Relaxed structures from a DFT study of Cl on S's site in free-standing monolayer MoS2 (2H) under 2% biaxial tension

They can include metastable forms and reference structures, such as a clean host or a free molecule. Learned potentials proposed many of the starting structures, and made any amorphous part.

A slab (ClMo36S71, net moment 1 μB), relaxed in r2SCAN+rVV10:
108
Lattice="19.4144 0 0 -9.7072 16.8134 0 0 0 19" pbc="T T F"
S 3.243 1.871 7.916
S 6.474 1.87 7.906
S 9.708 1.868 7.902
S 12.941 1.869 7.908
S 16.18 1.886 7.922
S -1.631 4.664 7.923
S 1.624 4.675 7.916
S 4.857 4.673 7.91
S 8.091 4.671 7.904
S 11.323 4.672 7.906
S 14.554 4.67 7.916
S -3.24 7.47 7.911
S -0.003 7.47 7.909
S 3.238 7.474 7.906
S 6.473 7.473 7.904
S 9.706 7.472 7.904
S 12.94 7.471 7.906
S -4.857 10.273 7.905
S -1.619 10.274 7.903
S 1.618 10.275 7.903
S 4.854 10.275 7.902
S 8.09 10.272 7.906
S 11.322 10.272 7.906
S -6.475 13.074 7.911
S -3.236 13.076 7.902
S 0 13.077 7.9
S 3.238 13.078 7.902
S 6.472 13.075 7.907
S 9.703 13.071 7.916
S -8.101 15.871 7.922
S -4.857 15.878 7.908
S -1.617 15.879 7.902
S 1.62 15.881 7.902
S 4.862 15.884 7.912
S 8.104 15.871 7.922
S 0 1.868 7.991
Mo 9.709 0 9.437
Mo 12.941 0.001 9.441
Mo 1.664 2.829 9.449
Mo 4.864 2.804 9.448
Mo 8.094 2.803 9.439
Mo 11.321 2.803 9.441
Mo 3.243 5.613 9.448
Mo 6.475 5.607 9.441
Mo 9.707 5.605 9.44
Mo 12.936 5.606 9.445
Mo -1.617 8.411 9.441
Mo 1.617 8.408 9.44
Mo 4.856 8.41 9.439
Mo 8.09 8.405 9.44
Mo 11.323 8.405 9.441
Mo 14.556 8.406 9.441
Mo -3.236 11.209 9.439
Mo 0 11.21 9.436
Mo 3.236 11.21 9.437
Mo 6.47 11.205 9.441
Mo 9.705 11.202 9.445
Mo 12.94 11.204 9.441
Mo -4.849 14.009 9.441
Mo -1.617 14.01 9.436
Mo 1.619 14.012 9.436
Mo 4.854 14.009 9.441
Mo -6.473 16.802 9.45
Mo -3.235 16.811 9.439
Mo 16.186 0.004 9.452
Mo 14.547 2.802 9.455
Mo 17.753 2.826 9.475
Mo -0.01 5.608 9.451
Mo 16.168 5.608 9.456
Mo 8.082 13.999 9.454
Mo 11.323 13.999 9.455
Mo 9.706 16.762 9.474
S 3.259 1.868 10.979
S 6.483 1.867 10.976
S 9.706 1.866 10.975
S 12.929 1.864 10.982
S 16.151 1.868 10.994
S -1.633 4.695 10.993
S 1.63 4.69 10.98
S 4.863 4.676 10.98
S 8.092 4.67 10.976
S 11.319 4.67 10.978
S 14.544 4.674 10.987
S -3.241 7.485 10.979
S -0.002 7.48 10.978
S 3.241 7.483 10.977
S 6.473 7.475 10.976
S 9.705 7.471 10.977
S 12.938 7.474 10.978
S -4.855 10.274 10.975
S -1.617 10.279 10.974
S 1.617 10.278 10.972
S 4.851 10.275 10.975
S 8.086 10.269 10.978
S 11.324 10.27 10.978
S -6.463 13.066 10.979
S -3.232 13.075 10.974
S 0 13.077 10.971
S 3.234 13.076 10.973
S 6.461 13.066 10.981
S 9.702 13.06 10.986
S -8.075 15.853 10.992
S -4.848 15.874 10.978
S -1.615 15.877 10.972
S 1.616 15.877 10.973
S 4.851 15.878 10.977
S 8.076 15.855 10.993
Cl -0.017 1.858 11.1

A slab (ClMo36S71, net moment 1 μB), relaxed in rev-vdW-DF2:
108
Lattice="19.4005 0 0 -9.7003 16.8013 0 0 0 19" pbc="T T F"
S 3.235 1.878 7.917
S 6.467 1.87 7.904
S 9.7 1.868 7.899
S 12.933 1.869 7.905
S 16.168 1.882 7.919
S -1.628 4.66 7.919
S 1.626 4.662 7.918
S 4.854 4.669 7.91
S 8.085 4.669 7.901
S 11.316 4.669 7.901
S 14.545 4.668 7.912
S -3.236 7.465 7.906
S -0.001 7.46 7.907
S 3.236 7.465 7.905
S 6.469 7.468 7.901
S 9.7 7.467 7.9
S 12.931 7.466 7.901
S -4.852 10.266 7.9
S -1.617 10.265 7.899
S 1.617 10.266 7.899
S 4.851 10.267 7.899
S 8.085 10.265 7.901
S 11.315 10.266 7.901
S -6.471 13.067 7.905
S -3.235 13.068 7.898
S 0 13.068 7.897
S 3.236 13.069 7.899
S 6.469 13.066 7.905
S 9.699 13.063 7.911
S -8.097 15.862 7.918
S -4.857 15.871 7.906
S -1.618 15.869 7.899
S 1.619 15.87 7.899
S 4.858 15.872 7.908
S 8.097 15.862 7.919
S -0.001 1.867 7.982
Mo 6.467 0 9.447
Mo 9.701 0 9.445
Mo 12.933 0.001 9.449
Mo 8.087 2.802 9.447
Mo 11.313 2.802 9.448
Mo 9.7 5.602 9.447
Mo -1.616 8.402 9.449
Mo 1.617 8.401 9.448
Mo 4.854 8.403 9.447
Mo 8.085 8.4 9.447
Mo 11.316 8.4 9.447
Mo 14.546 8.401 9.448
Mo -3.234 11.201 9.445
Mo 0 11.201 9.444
Mo 3.234 11.201 9.445
Mo 6.467 11.197 9.448
Mo 12.932 11.197 9.447
Mo -4.849 14.001 9.448
Mo -1.617 14.001 9.443
Mo 1.617 14.001 9.444
Mo 4.85 14 9.449
Mo 3.229 0 9.458
Mo 16.173 0.003 9.46
Mo 1.655 2.82 9.473
Mo 4.859 2.804 9.459
Mo 14.539 2.803 9.462
Mo 17.745 2.822 9.479
Mo -0.003 5.597 9.459
Mo 3.241 5.606 9.46
Mo 6.472 5.603 9.45
Mo 12.928 5.603 9.452
Mo 16.158 5.605 9.462
Mo 9.7 11.195 9.451
Mo 8.081 13.99 9.461
Mo 11.316 13.991 9.461
Mo 9.7 16.759 9.479
S 3.259 1.867 11.007
S 6.479 1.866 10.997
S 9.7 1.865 10.993
S 12.92 1.865 10.999
S 16.141 1.867 11.011
S -1.631 4.69 11.01
S 1.63 4.687 11.006
S 4.863 4.674 11.002
S 8.088 4.668 10.995
S 11.312 4.668 10.996
S 14.536 4.673 11.004
S -3.238 7.479 10.998
S 0 7.471 10.997
S 3.239 7.478 10.997
S 6.47 7.47 10.995
S 9.7 7.467 10.994
S 12.93 7.47 10.996
S -4.85 10.268 10.992
S -1.616 10.27 10.991
S 1.616 10.27 10.991
S 4.849 10.268 10.993
S 8.082 10.263 10.996
S 11.318 10.263 10.995
S -6.459 13.058 10.997
S -3.231 13.067 10.991
S 0 13.068 10.989
S 3.231 13.067 10.992
S 6.459 13.057 10.999
S 9.699 13.052 11.004
S -8.071 15.845 11.01
S 8.071 15.845 11.011
S -4.847 15.866 10.995
S -1.615 15.866 10.991
S 1.615 15.866 10.992
S 4.848 15.866 10.996
Cl -0.005 1.863 11.103

A slab (ClMo36S71, charge -1, net moment 2 μB), relaxed in rev-vdW-DF2:
108
Lattice="19.4005 0 0 -9.7003 16.8013 0 0 0 19" pbc="T T F"
S 3.24 1.875 7.914
S 6.469 1.868 7.905
S 9.7 1.867 7.9
S 12.932 1.868 7.905
S 16.161 1.875 7.914
S -1.626 4.668 7.915
S 1.627 4.668 7.914
S 4.854 4.669 7.91
S 8.085 4.669 7.901
S 11.316 4.669 7.901
S 14.546 4.669 7.91
S -3.236 7.468 7.905
S 0 7.465 7.906
S 3.236 7.468 7.905
S 6.469 7.467 7.901
S 9.7 7.467 7.9
S 12.931 7.467 7.901
S -4.851 10.267 7.9
S -1.617 10.268 7.899
S 1.617 10.268 7.899
S 4.85 10.267 7.9
S 8.085 10.266 7.901
S 11.316 10.266 7.901
S -6.468 13.066 7.905
S -3.233 13.068 7.899
S 0 13.068 7.898
S 3.233 13.067 7.899
S 6.467 13.066 7.905
S 9.7 13.063 7.91
S -8.088 15.859 7.915
S -4.852 15.869 7.906
S -1.616 15.868 7.899
S 1.616 15.868 7.899
S 4.852 15.869 7.906
S 8.087 15.859 7.915
S 0 1.867 7.983
Mo 9.7 -0.001 9.444
Mo 8.088 2.803 9.446
Mo 11.313 2.803 9.446
Mo 6.472 5.603 9.448
Mo 9.7 5.602 9.446
Mo 12.929 5.603 9.448
Mo -1.615 8.405 9.446
Mo 1.615 8.405 9.446
Mo 4.854 8.403 9.446
Mo 8.085 8.4 9.446
Mo 11.316 8.4 9.446
Mo 14.546 8.403 9.446
Mo -3.233 11.201 9.444
Mo 0 11.202 9.443
Mo 3.233 11.201 9.444
Mo 6.467 11.196 9.446
Mo 9.7 11.196 9.448
Mo 12.934 11.196 9.446
Mo -4.845 14.001 9.446
Mo -1.616 14.001 9.443
Mo 1.616 14.001 9.443
Mo 4.845 14.001 9.446
Mo -3.23 16.797 9.446
Mo 3.23 16.797 9.446
Mo 3.236 -0.002 9.456
Mo 16.164 -0.001 9.456
Mo 1.668 2.829 9.465
Mo 4.86 2.803 9.457
Mo 14.54 2.803 9.458
Mo 17.733 2.828 9.465
Mo 0 5.604 9.456
Mo 3.241 5.607 9.457
Mo 16.159 5.607 9.457
Mo 8.081 13.991 9.457
Mo 11.319 13.991 9.457
Mo 9.7 16.744 9.465
S 3.261 1.866 11.002
S 6.48 1.864 10.993
S 9.7 1.866 10.989
S 12.921 1.864 10.993
S 16.14 1.866 11.002
S -1.63 4.69 11.001
S 1.63 4.69 11.001
S 4.862 4.674 10.997
S 8.087 4.668 10.991
S 11.313 4.668 10.991
S 14.539 4.674 10.997
S -3.237 7.479 10.993
S 0 7.474 10.992
S 3.237 7.479 10.993
S 6.47 7.47 10.991
S 9.7 7.467 10.991
S 12.931 7.47 10.991
S -4.849 10.268 10.989
S -1.616 10.271 10.989
S 1.616 10.271 10.989
S 4.849 10.268 10.989
S 8.082 10.264 10.991
S 11.318 10.264 10.991
S -6.458 13.058 10.993
S -3.23 13.066 10.989
S 0 13.068 10.988
S 3.23 13.066 10.989
S 6.458 13.058 10.993
S 9.7 13.054 10.997
S -8.07 15.845 11.001
S 8.069 15.845 11.001
S -4.844 15.864 10.992
S -1.614 15.865 10.989
S 1.614 15.865 10.989
S 4.844 15.864 10.992
Cl 0 1.867 11.102
